Relaxed structures from a DFT study of these cases:
- acetylacetone (enol) adsorbed on amorphous TiO2 with 4.1 OH per nm²
- the reaction Hacac → acac* + H* (by O-H scission; Hacac = acetylacetone (enol)) on amorphous TiO2 with 4.1 OH per nm²
- the reaction OH* + Hacac → acac* + H2O (Hacac = acetylacetone (enol)) on amorphous TiO2 with 4.1 OH per nm²

They can include metastable forms and reference structures, such as a clean host or a free molecule. Learned potentials proposed many of the starting structures, and made any amorphous part.

A slab (C5H14O77Ti36), relaxed in r2SCAN+rVV10 with the first 47 atoms held:
132
Lattice="13 0 0 -6.5 11.2583 0 0 0 32.5" pbc="T T F"
O 7.145 3.862 6
O -3.152 5.491 6.403
O 4.19 3.112 6.476
O 3.922 0.177 6.751
Ti 8.773 4.061 6.781
O -2.293 8.465 6.923
O 9.6 2.466 7.042
Ti 5.65 3.967 7.07
Ti -2.344 6.75 7.476
Ti 3.905 1.723 7.724
O 5.365 5.664 7.66
Ti -2.189 10.043 7.885
O -0.652 6.258 7.987
Ti 9.406 1.253 8.396
O 8.118 4.448 8.43
O 4.618 8.38 8.356
O 4.009 11.092 8.418
O 5.609 2.754 8.466
O 7.615 0.843 8.588
O 2.293 1.978 8.579
O -0.467 9.516 8.633
O -3.709 9.711 8.83
Ti 5.281 6.845 9.042
O 4.681 0.531 9.054
O -3.212 6.684 9.059
O 7.301 7.459 9.077
O 1.489 4.777 9.332
O 6.505 10.214 9.358
Ti 4.756 9.804 9.48
Ti 6.247 1.338 9.596
Ti 8.244 5.801 9.605
Ti 0.102 5.889 9.558
Ti -5.104 9.102 9.731
O 9.808 2.031 9.946
O 3.756 6.204 9.909
Ti 1.299 1.832 10.098
Ti 0.307 9.35 10.187
O 2.165 9.78 10.227
O -0.526 1.768 10.281
O 6.402 5.481 10.282
O 0.693 7.411 10.531
Ti 2.87 4.807 10.566
O -1.097 5.112 10.661
O 4.293 3.589 10.766
O 5.373 8.192 10.752
O -0.17 11.157 10.923
O 1.778 0.325 10.963
O 6.778 2.568 11.074
Ti 10.991 1.426 11.201
O 8.89 5.031 11.152
O 1.807 3.083 11.347
O -1.4 8.987 11.269
O 4.376 10.723 11.279
Ti 5.808 4.259 11.443
O -4.408 8.771 11.435
Ti -2.461 4.952 11.828
Ti 2.661 10.13 11.955
O 10.692 3.062 12.139
O 1.978 5.53 12.095
O 8.763 0.711 12.155
Ti 1.52 7.305 12.276
Ti -2.852 8.58 12.322
O 4.703 5.598 12.368
Ti 5.085 7.52 12.373
O 3.125 8.146 12.364
O 0.916 9.328 12.375
O -2.48 6.769 12.507
Ti -0.749 10.382 12.64
Ti 2.148 0.085 12.737
Ti 7.443 1.824 12.676
O -2.695 10.591 12.772
O 6.805 7.033 12.983
O 11.915 1.2 13.083
Ti 1.883 3.386 13.216
O 6.324 3.883 13.318
O 6.264 0.709 13.484
O 5.437 9.021 13.47
O 2.169 1.647 13.606
O -5.57 10.362 13.639
O -2.209 4.768 13.777
O 0.43 6.802 13.789
Ti -1.44 3.009 13.859
O 0.276 3.713 13.945
H 0.236 5.854 13.901
Ti 7.321 8.419 14.003
O -1.113 9.089 13.978
Ti 5.312 10.829 13.971
O 8.368 2.579 14.119
O -3.789 8.197 14.05
O 3.478 10.602 14.139
O 3.251 4.042 14.231
Ti 4.789 4.946 14.19
Ti -2.979 6.438 14.403
O 4.407 6.691 14.657
H 7.124 0.395 14.956
O 8.484 5.606 14.985
O 1.406 8.945 15.005
Ti 7.488 4.127 15.055
Ti -0.254 8.073 15.231
O 10.797 2.448 15.353
O -1.734 6.918 15.541
O 7.803 0.37 15.658
O 5.867 4.622 15.691
O 6.754 8.172 15.7
O 5.811 11.172 15.698
Ti 9.086 1.856 15.795
Ti 2.574 10.018 15.794
Ti 5.05 7.585 16.119
H 6.391 10.525 16.123
O 3.973 8.971 16.405
H -1.1 10.282 16.444
O 8.2 3.201 16.532
H 10.875 0.394 16.704
O 0.656 7.123 16.733
O -0.775 9.427 16.745
O 9.904 0.435 16.827
H 1.179 4.723 16.894
H 0.1 9.581 17.221
H 5.466 5.672 17.433
H 2.806 5.106 17.527
O 5.034 6.526 17.591
C 1.423 6.711 17.646
O 1.618 9.659 17.631
C 1.731 5.244 17.673
H 1.485 4.823 18.649
C 2.016 7.54 18.622
C 2.121 8.92 18.573
H 3.703 10.202 19.114
H 2.565 7.035 19.405
C 2.898 9.656 19.612
H 2.255 10.41 20.072
H 3.308 9.001 20.377

A slab (C5H14O77Ti36), relaxed in r2SCAN+rVV10 with the first 47 atoms held:
132
Lattice="13 0 0 -6.5 11.2583 0 0 0 32.5" pbc="T T F"
O 7.145 3.862 6
O -3.152 5.491 6.403
O 4.19 3.112 6.476
O 3.922 0.177 6.751
Ti 8.773 4.061 6.781
O -2.293 8.465 6.923
O 9.6 2.466 7.042
Ti 5.65 3.967 7.07
Ti -2.344 6.75 7.476
Ti 3.905 1.723 7.724
O 5.365 5.664 7.66
Ti -2.189 10.043 7.885
O -0.652 6.258 7.987
Ti 9.406 1.253 8.396
O 8.118 4.448 8.43
O 4.618 8.38 8.356
O 4.009 11.092 8.418
O 5.609 2.754 8.466
O 7.615 0.843 8.588
O 2.293 1.978 8.579
O -0.467 9.516 8.633
O -3.709 9.711 8.83
Ti 5.281 6.845 9.042
O 4.681 0.531 9.054
O -3.212 6.684 9.059
O 7.301 7.459 9.077
O 1.489 4.777 9.332
O 6.505 10.214 9.358
Ti 4.756 9.804 9.48
Ti 6.247 1.338 9.596
Ti 8.244 5.801 9.605
Ti 0.102 5.889 9.558
Ti -5.104 9.102 9.731
O 9.808 2.031 9.946
O 3.756 6.204 9.909
Ti 1.299 1.832 10.098
Ti 0.307 9.35 10.187
O 2.165 9.78 10.227
O -0.526 1.768 10.281
O 6.402 5.481 10.282
O 0.693 7.411 10.531
Ti 2.87 4.807 10.566
O -1.097 5.112 10.661
O 4.293 3.589 10.766
O 5.373 8.192 10.752
O -0.17 11.157 10.923
O 1.778 0.325 10.963
O 6.777 2.564 11.085
O 8.894 5.026 11.15
Ti 10.989 1.429 11.201
O -1.4 8.986 11.246
O 1.806 3.083 11.345
O 4.382 10.727 11.279
Ti 5.809 4.256 11.442
O -4.399 8.786 11.435
Ti -2.46 4.956 11.832
Ti 2.663 10.125 11.951
O 10.699 3.063 12.146
O 1.977 5.524 12.098
O 8.769 0.715 12.161
Ti 1.51 7.298 12.276
Ti -2.827 8.584 12.32
O 4.694 5.593 12.365
Ti 5.069 7.515 12.365
O 3.123 8.147 12.365
O 0.921 9.333 12.384
O -2.486 6.767 12.507
Ti -0.742 10.39 12.644
Ti 2.152 0.078 12.73
Ti 7.449 1.821 12.688
O -2.689 10.61 12.753
O 6.79 7.02 12.986
O 11.915 1.2 13.091
Ti 1.877 3.383 13.214
O 6.321 3.892 13.324
O 6.271 0.708 13.49
O 5.43 9.013 13.463
O 2.158 1.64 13.595
O -5.591 10.36 13.627
O -2.224 4.767 13.789
O 0.422 6.831 13.773
Ti -1.448 3.023 13.873
O -1.164 9.048 13.908
Ti 5.368 10.827 13.946
O 0.273 3.704 13.953
H 0.322 5.884 13.968
O -3.807 8.199 14.046
Ti 7.312 8.403 13.999
O 8.367 2.592 14.137
O 3.479 10.576 14.099
O 3.247 4.033 14.23
Ti 4.779 4.947 14.186
Ti -2.988 6.448 14.407
O 4.38 6.692 14.652
O 8.467 5.625 14.985
H 7.064 0.399 15.081
Ti 7.474 4.148 15.057
O 1.338 9.027 15.081
Ti -0.309 8.134 15.254
O 10.802 2.448 15.375
O -1.778 6.934 15.571
O 7.828 0.397 15.687
O 5.854 4.643 15.693
O 6.725 8.177 15.7
Ti 2.62 10.078 15.699
O 5.807 11.144 15.689
Ti 9.078 1.893 15.812
Ti 5.019 7.59 16.111
H 6.339 10.459 16.119
O 3.932 8.971 16.405
O 8.198 3.238 16.546
O 0.739 6.844 16.52
H 10.863 0.387 16.729
O 9.891 0.415 16.826
O -0.714 9.178 16.811
H 1.032 4.433 16.977
H 2.733 4.847 17.263
H 5.431 5.685 17.439
H -1.432 8.851 17.361
H 0.541 9.299 17.414
C 1.398 6.469 17.51
C 1.707 5.003 17.611
O 5.003 6.542 17.593
O 1.518 9.551 17.75
C 1.967 7.31 18.518
C 2.118 8.672 18.545
H 1.661 4.654 18.642
H 3.671 10.033 18.948
H 2.543 6.78 19.264
C 3.053 9.323 19.5
H 3.679 8.603 20.019
H 2.478 9.908 20.224

A slab (C5H14O77Ti36), relaxed in r2SCAN+rVV10 with the first 47 atoms held:
132
Lattice="13 0 0 -6.5 11.2583 0 0 0 32.5" pbc="T T F"
O 7.145 3.862 6
O -3.152 5.491 6.403
O 4.19 3.112 6.476
O 3.922 0.177 6.751
Ti 8.773 4.061 6.781
O -2.293 8.465 6.923
O 9.6 2.466 7.042
Ti 5.65 3.967 7.07
Ti -2.344 6.75 7.476
Ti 3.905 1.723 7.724
O 5.365 5.664 7.66
Ti -2.189 10.043 7.885
O -0.652 6.258 7.987
Ti 9.406 1.253 8.396
O 8.118 4.448 8.43
O 4.618 8.38 8.356
O 4.009 11.092 8.418
O 5.609 2.754 8.466
O 7.615 0.843 8.588
O 2.293 1.978 8.579
O -0.467 9.516 8.633
O -3.709 9.711 8.83
Ti 5.281 6.845 9.042
O 4.681 0.531 9.054
O -3.212 6.684 9.059
O 7.301 7.459 9.077
O 1.489 4.777 9.332
O 6.505 10.214 9.358
Ti 4.756 9.804 9.48
Ti 6.247 1.338 9.596
Ti 8.244 5.801 9.605
Ti 0.102 5.889 9.558
Ti -5.104 9.102 9.731
O 9.808 2.031 9.946
O 3.756 6.204 9.909
Ti 1.299 1.832 10.098
Ti 0.307 9.35 10.187
O 2.165 9.78 10.227
O -0.526 1.768 10.281
O 6.402 5.481 10.282
O 0.693 7.411 10.531
Ti 2.87 4.807 10.566
O -1.097 5.112 10.661
O 4.293 3.589 10.766
O 5.373 8.192 10.752
O -0.17 11.157 10.923
O 1.778 0.325 10.963
O 6.781 2.571 11.068
Ti 10.989 1.422 11.197
O 8.898 5.041 11.155
O 1.808 3.08 11.341
O -1.391 8.99 11.267
O 4.391 10.722 11.279
Ti 5.807 4.262 11.447
O -4.388 8.762 11.431
Ti -2.455 4.956 11.835
Ti 2.667 10.117 11.962
O 10.691 3.06 12.141
O 1.963 5.51 12.102
O 8.766 0.716 12.155
Ti 1.507 7.292 12.299
Ti -2.836 8.578 12.334
O 4.691 5.582 12.379
Ti 5.087 7.501 12.369
O 3.124 8.128 12.365
O 0.928 9.361 12.429
O -2.449 6.767 12.529
Ti -0.758 10.427 12.608
Ti 2.141 0.09 12.732
Ti 7.458 1.841 12.669
O -2.704 10.62 12.732
O 6.815 6.992 12.975
O 11.912 1.197 13.079
Ti 1.874 3.401 13.208
O 6.347 3.888 13.318
O 6.251 0.746 13.463
O 5.449 8.949 13.506
O 2.168 1.653 13.593
O -5.603 10.354 13.619
O -2.204 4.755 13.785
O 0.478 6.901 13.833
Ti -1.46 3 13.867
H 0.207 5.975 13.94
O -1.186 9.133 13.93
Ti 5.396 10.806 13.918
O 0.261 3.661 13.953
Ti 7.315 8.363 14.021
O 3.467 10.474 14.012
O 8.392 2.589 14.119
O -3.777 8.181 14.067
O 3.239 4.037 14.239
Ti 4.783 4.941 14.207
Ti -2.927 6.438 14.437
O 4.396 6.667 14.689
H 7.107 0.349 14.922
Ti 7.499 4.13 15.05
O 8.536 5.583 15.014
Ti -0.428 8.325 15.329
O 10.783 2.432 15.385
O 1.384 8.816 15.401
O 7.849 0.319 15.558
O -1.633 6.855 15.553
Ti 2.677 10.01 15.627
O 5.722 11.149 15.624
O 5.874 4.591 15.697
O 6.771 8.03 15.695
Ti 9.071 1.842 15.783
H 0.036 0.329 16.02
Ti 5.039 7.586 16.145
O 3.959 8.988 16.438
O 8.169 3.157 16.535
O 1.368 0.89 16.631
H 1.015 4.02 16.59
H 2.676 0.134 16.698
O -0.937 9.317 16.727
O 9.801 0.319 16.819
H 10.773 0.25 16.842
H -0.274 2.806 16.805
H -1.688 9.923 16.838
O 3.676 0.089 16.906
H 6.087 0.969 16.977
C 1.721 2.051 16.999
C 0.706 3.134 17.146
C 4.015 1.313 17.28
C 3.077 2.316 17.314
H 5.438 5.659 17.429
H 3.375 3.311 17.612
O 5.003 6.51 17.591
C 5.427 1.476 17.683
H 5.703 2.525 17.762
H 0.644 3.425 18.198
H 5.582 0.989 18.651

A slab (C5H14O77Ti36), relaxed in r2SCAN+rVV10 with the first 47 atoms held:
132
Lattice="13 0 0 -6.5 11.2583 0 0 0 32.5" pbc="T T F"
O 7.145 3.862 6
O -3.152 5.491 6.403
O 4.19 3.112 6.476
O 3.922 0.177 6.751
Ti 8.773 4.061 6.781
O -2.293 8.465 6.923
O 9.6 2.466 7.042
Ti 5.65 3.967 7.07
Ti -2.344 6.75 7.476
Ti 3.905 1.723 7.724
O 5.365 5.664 7.66
Ti -2.189 10.043 7.885
O -0.652 6.258 7.987
Ti 9.406 1.253 8.396
O 8.118 4.448 8.43
O 4.618 8.38 8.356
O 4.009 11.092 8.418
O 5.609 2.754 8.466
O 7.615 0.843 8.588
O 2.293 1.978 8.579
O -0.467 9.516 8.633
O -3.709 9.711 8.83
Ti 5.281 6.845 9.042
O 4.681 0.531 9.054
O -3.212 6.684 9.059
O 7.301 7.459 9.077
O 1.489 4.777 9.332
O 6.505 10.214 9.358
Ti 4.756 9.804 9.48
Ti 6.247 1.338 9.596
Ti 8.244 5.801 9.605
Ti 0.102 5.889 9.558
Ti -5.104 9.102 9.731
O 9.808 2.031 9.946
O 3.756 6.204 9.909
Ti 1.299 1.832 10.098
Ti 0.307 9.35 10.187
O 2.165 9.78 10.227
O -0.526 1.768 10.281
O 6.402 5.481 10.282
O 0.693 7.411 10.531
Ti 2.87 4.807 10.566
O -1.097 5.112 10.661
O 4.293 3.589 10.766
O 5.373 8.192 10.752
O -0.17 11.157 10.923
O 1.778 0.325 10.963
O 6.784 2.577 11.063
Ti 10.993 1.432 11.206
O 8.895 5.057 11.161
O 1.806 3.082 11.339
O -1.36 8.982 11.339
O 4.388 10.728 11.274
Ti 5.809 4.259 11.442
O -4.413 8.733 11.426
Ti -2.454 4.95 11.832
Ti 2.67 10.154 11.969
O 10.672 3.069 12.145
O 1.958 5.513 12.108
O 8.755 0.727 12.16
Ti 1.53 7.303 12.282
O 3.132 8.112 12.34
Ti -2.876 8.565 12.316
O 4.692 5.581 12.372
Ti 5.097 7.5 12.37
O 0.94 9.347 12.445
O -2.423 6.773 12.523
Ti -0.735 10.415 12.644
Ti 2.157 0.073 12.728
Ti 7.443 1.866 12.683
O -2.697 10.555 12.777
O 6.833 6.964 12.962
O 11.91 1.232 13.066
Ti 1.872 3.396 13.208
O 6.347 3.879 13.312
O 6.221 0.785 13.443
O 5.469 8.911 13.53
O 2.17 1.64 13.574
O -5.577 10.324 13.586
O -2.185 4.766 13.774
Ti -1.446 2.991 13.872
O 0.507 6.903 13.877
Ti 5.436 10.814 13.917
O 0.273 3.677 13.959
H 0.238 5.972 13.965
Ti 7.322 8.335 14.005
O 3.465 10.435 13.966
O 8.394 2.615 14.125
O -3.743 8.19 14.05
O 3.258 4.005 14.227
Ti 4.779 4.943 14.192
O -1.029 9.311 14.169
Ti -2.907 6.429 14.42
O 4.357 6.661 14.677
H 7.094 0.343 15.023
Ti 7.504 4.156 15.049
O 8.552 5.603 15.01
H 3.761 1.541 15.328
Ti -0.267 8.209 15.311
O 10.774 2.48 15.391
O 7.913 0.327 15.546
O -1.618 6.852 15.543
O 1.451 8.85 15.471
O 5.711 11.177 15.547
Ti 2.773 10.051 15.618
O 5.882 4.651 15.68
O 6.805 7.988 15.687
Ti 9.071 1.878 15.792
Ti 5.058 7.56 16.118
H 0.416 0.32 16.161
C 3.99 1.677 16.391
O 4.047 9.004 16.426
O 1.4 0.527 16.477
H 4.899 2.273 16.475
O 8.149 3.19 16.538
H 10.857 0.335 16.717
O 9.881 0.358 16.786
H 3.137 2.198 16.817
C 4.217 0.353 17.01
O 5.47 0.023 17.104
O -0.71 8.795 17.083
H -0.906 10.266 17.252
C -4.639 10.888 17.285
H -1.423 8.259 17.445
H 5.402 5.67 17.498
H 6.465 9.914 17.464
C -3.272 10.759 17.498
O 5.029 6.556 17.616
C -5.603 10.014 18.014
H -2.953 9.918 18.099
H -5.184 9.031 18.218
H -5.824 10.495 18.973

A slab (C5H14O77Ti36), relaxed in r2SCAN+rVV10 with the first 47 atoms held:
132
Lattice="13 0 0 -6.5 11.2583 0 0 0 32.5" pbc="T T F"
O 7.145 3.862 6
O -3.152 5.491 6.403
O 4.19 3.112 6.476
O 3.922 0.177 6.751
Ti 8.773 4.061 6.781
O -2.293 8.465 6.923
O 9.6 2.466 7.042
Ti 5.65 3.967 7.07
Ti -2.344 6.75 7.476
Ti 3.905 1.723 7.724
O 5.365 5.664 7.66
Ti -2.189 10.043 7.885
O -0.652 6.258 7.987
Ti 9.406 1.253 8.396
O 8.118 4.448 8.43
O 4.618 8.38 8.356
O 4.009 11.092 8.418
O 5.609 2.754 8.466
O 7.615 0.843 8.588
O 2.293 1.978 8.579
O -0.467 9.516 8.633
O -3.709 9.711 8.83
Ti 5.281 6.845 9.042
O 4.681 0.531 9.054
O -3.212 6.684 9.059
O 7.301 7.459 9.077
O 1.489 4.777 9.332
O 6.505 10.214 9.358
Ti 4.756 9.804 9.48
Ti 6.247 1.338 9.596
Ti 8.244 5.801 9.605
Ti 0.102 5.889 9.558
Ti -5.104 9.102 9.731
O 9.808 2.031 9.946
O 3.756 6.204 9.909
Ti 1.299 1.832 10.098
Ti 0.307 9.35 10.187
O 2.165 9.78 10.227
O -0.526 1.768 10.281
O 6.402 5.481 10.282
O 0.693 7.411 10.531
Ti 2.87 4.807 10.566
O -1.097 5.112 10.661
O 4.293 3.589 10.766
O 5.373 8.192 10.752
O -0.17 11.157 10.923
O 1.778 0.325 10.963
O 6.775 2.566 11.089
Ti 10.986 1.426 11.195
O 8.892 5.03 11.152
O 1.817 3.078 11.34
O -1.391 8.987 11.258
O 4.393 10.724 11.278
Ti 5.807 4.257 11.445
O -4.394 8.769 11.432
Ti -2.463 4.956 11.83
Ti 2.667 10.119 11.95
O 10.687 3.059 12.138
O 1.964 5.514 12.099
O 8.777 0.717 12.156
Ti 1.5 7.296 12.3
Ti -2.825 8.583 12.325
O 4.682 5.589 12.371
Ti 5.061 7.503 12.354
O 3.124 8.129 12.367
O 0.941 9.337 12.417
O -2.473 6.765 12.514
Ti 2.158 0.098 12.728
Ti 7.452 1.814 12.685
Ti -0.738 10.373 12.664
O -2.697 10.614 12.75
O 6.788 7.003 12.987
O 11.904 1.199 13.086
Ti 1.861 3.405 13.204
O 6.322 3.903 13.328
O 5.436 8.999 13.444
O 6.278 0.707 13.493
O 2.137 1.658 13.597
O -5.6 10.363 13.6
O -2.273 4.748 13.792
O 0.481 6.883 13.84
Ti -1.475 3.019 13.867
O 0.227 3.722 13.87
H 0.262 5.941 13.935
O -1.159 9.066 13.918
Ti 5.406 10.816 13.9
O -3.807 8.204 14.046
Ti 7.311 8.393 13.981
O 3.472 10.515 14.024
O 8.365 2.592 14.142
O 3.245 4.034 14.225
Ti 4.776 4.945 14.195
Ti -3.003 6.442 14.406
O 4.4 6.689 14.687
O 8.438 5.635 14.999
H 7.078 0.38 15.072
Ti 7.465 4.145 15.06
O 1.325 9.002 15.335
O 10.8 2.424 15.384
Ti -0.388 8.233 15.404
O -1.783 6.9 15.554
Ti 2.686 10.092 15.63
O 7.856 0.383 15.66
O 5.836 4.595 15.708
O 6.721 8.223 15.688
O 5.777 11.095 15.658
Ti 9.075 1.899 15.813
Ti 5.031 7.61 16.132
H 6.269 10.374 16.081
H 0.656 5.207 16.365
O 1.122 4.338 16.513
O 3.912 8.971 16.458
O 8.197 3.236 16.552
O 0.557 6.809 16.725
O -1.034 9.308 16.724
H 10.826 0.346 16.822
O 9.853 0.371 16.831
H 3.407 3.098 16.868
H -1.959 9.223 16.975
H 5.501 5.691 17.403
C 2.005 4.548 17.465
O 5.136 6.569 17.606
C 1.351 6.887 17.716
C 2.851 3.372 17.77
H 2.221 2.518 18.026
C 2.115 5.763 18.102
H 0.801 8.917 18.129
H 2.517 8.504 18.443
C 1.483 8.154 18.495
H 3.548 3.577 18.578
H 2.845 5.876 18.889
H 1.271 7.949 19.547

A slab (C5H14O77Ti36), relaxed in r2SCAN+rVV10 with the first 47 atoms held:
132
Lattice="13 0 0 -6.5 11.2583 0 0 0 32.5" pbc="T T F"
O 7.145 3.862 6
O -3.152 5.491 6.403
O 4.19 3.112 6.476
O 3.922 0.177 6.751
Ti 8.773 4.061 6.781
O -2.293 8.465 6.923
O 9.6 2.466 7.042
Ti 5.65 3.967 7.07
Ti -2.344 6.75 7.476
Ti 3.905 1.723 7.724
O 5.365 5.664 7.66
Ti -2.189 10.043 7.885
O -0.652 6.258 7.987
Ti 9.406 1.253 8.396
O 8.118 4.448 8.43
O 4.618 8.38 8.356
O 4.009 11.092 8.418
O 5.609 2.754 8.466
O 7.615 0.843 8.588
O 2.293 1.978 8.579
O -0.467 9.516 8.633
O -3.709 9.711 8.83
Ti 5.281 6.845 9.042
O 4.681 0.531 9.054
O -3.212 6.684 9.059
O 7.301 7.459 9.077
O 1.489 4.777 9.332
O 6.505 10.214 9.358
Ti 4.756 9.804 9.48
Ti 6.247 1.338 9.596
Ti 8.244 5.801 9.605
Ti 0.102 5.889 9.558
Ti -5.104 9.102 9.731
O 9.808 2.031 9.946
O 3.756 6.204 9.909
Ti 1.299 1.832 10.098
Ti 0.307 9.35 10.187
O 2.165 9.78 10.227
O -0.526 1.768 10.281
O 6.402 5.481 10.282
O 0.693 7.411 10.531
Ti 2.87 4.807 10.566
O -1.097 5.112 10.661
O 4.293 3.589 10.766
O 5.373 8.192 10.752
O -0.17 11.157 10.923
O 1.778 0.325 10.963
O 6.781 2.568 11.071
Ti 10.989 1.423 11.201
O 8.9 5.036 11.153
O 1.811 3.078 11.342
O -1.389 8.988 11.267
O 4.389 10.721 11.285
Ti 5.81 4.258 11.442
O -4.377 8.759 11.424
Ti -2.456 4.949 11.835
Ti 2.658 10.13 11.964
O 10.697 3.055 12.147
O 1.958 5.516 12.1
O 8.762 0.724 12.157
Ti 1.504 7.294 12.3
Ti -2.829 8.577 12.336
O 4.695 5.585 12.371
Ti 5.078 7.501 12.365
O 3.117 8.123 12.36
O 0.926 9.359 12.433
O -2.446 6.762 12.528
Ti -0.758 10.432 12.612
Ti 2.131 0.077 12.726
Ti 7.453 1.851 12.684
O -2.706 10.627 12.729
O 6.81 6.99 12.965
O 11.911 1.192 13.095
Ti 1.862 3.386 13.205
O 6.356 3.887 13.311
O 6.247 0.751 13.465
O 5.425 8.929 13.535
O 2.11 1.635 13.602
O -5.612 10.322 13.581
O -2.232 4.744 13.789
Ti -1.46 2.999 13.882
O 0.252 3.693 13.934
O 0.49 6.891 13.865
O -1.198 9.137 13.926
Ti 5.393 10.795 13.922
H 0.215 5.963 13.956
Ti 7.308 8.35 14.02
O 3.446 10.471 14.013
O 8.388 2.589 14.141
O -3.784 8.177 14.063
O 3.272 3.995 14.188
Ti 4.79 4.933 14.193
Ti -2.947 6.428 14.426
O 4.368 6.647 14.696
H 7.076 0.377 15.002
O 8.51 5.601 15.012
Ti 7.497 4.132 15.065
Ti -0.425 8.288 15.303
O 10.787 2.421 15.397
O 1.339 8.868 15.414
O -1.657 6.856 15.545
O 7.846 0.344 15.597
Ti 2.671 10.035 15.633
O 5.751 11.091 15.619
O 5.864 4.586 15.692
O 6.768 8.013 15.698
Ti 9.07 1.857 15.812
H 3.5 1.293 15.911
H -0.163 0.565 16.02
Ti 5.03 7.585 16.13
H 1.715 6.283 16.223
H 2.281 0.059 16.329
O 3.93 8.973 16.428
C 2.74 0.997 16.637
O 0.479 1.792 16.641
O 8.189 3.192 16.552
O 9.8 0.315 16.838
C 1.709 2.073 16.771
H -0.211 3.238 16.837
O -0.975 9.161 16.805
H 10.765 0.243 16.911
C 2.111 3.402 17.039
O -0.096 4.225 16.978
H 3.163 3.632 17.135
C 1.197 4.433 17.093
C 1.585 5.858 17.227
H -1.83 8.959 17.196
H 5.436 5.67 17.459
H 3.249 0.855 17.595
O 4.987 6.52 17.588
H 2.537 5.972 17.743
H 0.803 6.42 17.738

A slab (H6O75Ti36), relaxed in r2SCAN+rVV10 with the first 47 atoms held:
117
Lattice="13 0 0 -6.5 11.2583 0 0 0 32.5" pbc="T T F"
O 7.145 3.862 6
O -3.152 5.491 6.403
O 4.19 3.112 6.476
O 3.922 0.177 6.751
Ti 8.773 4.061 6.781
O -2.293 8.465 6.923
O 9.6 2.466 7.042
Ti 5.65 3.967 7.07
Ti -2.344 6.75 7.476
Ti 3.905 1.723 7.724
O 5.365 5.664 7.66
Ti -2.189 10.043 7.885
O -0.652 6.258 7.987
Ti 9.406 1.253 8.396
O 8.118 4.448 8.43
O 4.618 8.38 8.356
O 4.009 11.092 8.418
O 5.609 2.754 8.466
O 7.615 0.843 8.588
O 2.293 1.978 8.579
O -0.467 9.516 8.633
O -3.709 9.711 8.83
Ti 5.281 6.845 9.042
O 4.681 0.531 9.054
O -3.212 6.684 9.059
O 7.301 7.459 9.077
O 1.489 4.777 9.332
O 6.505 10.214 9.358
Ti 4.756 9.804 9.48
Ti 6.247 1.338 9.596
Ti 8.244 5.801 9.605
Ti 0.102 5.889 9.558
Ti -5.104 9.102 9.731
O 9.808 2.031 9.946
O 3.756 6.204 9.909
Ti 1.299 1.832 10.098
Ti 0.307 9.35 10.187
O 2.165 9.78 10.227
O -0.526 1.768 10.281
O 6.402 5.481 10.282
O 0.693 7.411 10.531
Ti 2.87 4.807 10.566
O -1.097 5.112 10.661
O 4.293 3.589 10.766
O 5.373 8.192 10.752
O -0.17 11.157 10.923
O 1.778 0.325 10.963
O 6.781 2.568 11.074
Ti 10.989 1.424 11.197
O 8.903 5.038 11.154
O 1.808 3.08 11.344
O -1.39 8.985 11.254
O 4.385 10.726 11.275
Ti 5.808 4.258 11.444
O -4.386 8.761 11.433
Ti -2.453 4.95 11.837
Ti 2.66 10.129 11.96
O 10.704 3.055 12.148
O 1.959 5.519 12.098
O 8.765 0.722 12.162
Ti 1.506 7.295 12.299
Ti -2.821 8.579 12.327
O 4.686 5.586 12.364
Ti 5.069 7.502 12.36
O 3.121 8.132 12.36
O 0.928 9.36 12.429
O -2.444 6.763 12.528
Ti -0.754 10.436 12.614
Ti 2.144 0.084 12.73
Ti 7.455 1.849 12.686
O -2.697 10.625 12.718
O 6.795 6.987 12.991
O 11.908 1.181 13.092
Ti 1.871 3.389 13.216
O 6.338 3.893 13.316
O 6.251 0.747 13.468
O 5.451 8.985 13.454
O 2.152 1.642 13.592
O -5.59 10.34 13.621
O -2.223 4.747 13.793
Ti -1.457 2.999 13.884
O 0.258 3.675 13.949
O 0.495 6.902 13.858
O -1.196 9.122 13.907
Ti 5.401 10.798 13.919
H 0.262 5.967 13.984
Ti 7.324 8.365 14.003
O 3.468 10.484 14.024
O 8.382 2.606 14.132
O -3.781 8.179 14.062
O 3.254 4.028 14.216
Ti 4.781 4.953 14.191
Ti -2.927 6.436 14.428
O 4.381 6.694 14.657
H 7.065 0.373 15.027
O 8.525 5.621 15.012
Ti 7.495 4.162 15.058
Ti -0.413 8.304 15.3
O 10.783 2.404 15.381
O 1.36 8.878 15.412
O -1.635 6.863 15.549
O 7.854 0.348 15.597
Ti 2.686 10.045 15.643
O 5.879 4.669 15.68
O 6.729 8.145 15.694
O 5.779 11.104 15.664
Ti 9.057 1.871 15.805
Ti 5.02 7.568 16.138
H 6.268 10.407 16.126
O 3.965 8.988 16.429
O 8.176 3.212 16.539
O 9.819 0.343 16.824
O -0.969 9.223 16.759
H 10.791 0.323 16.862
H -1.838 9.117 17.157
H 5.368 5.661 17.542
O 5.006 6.554 17.621
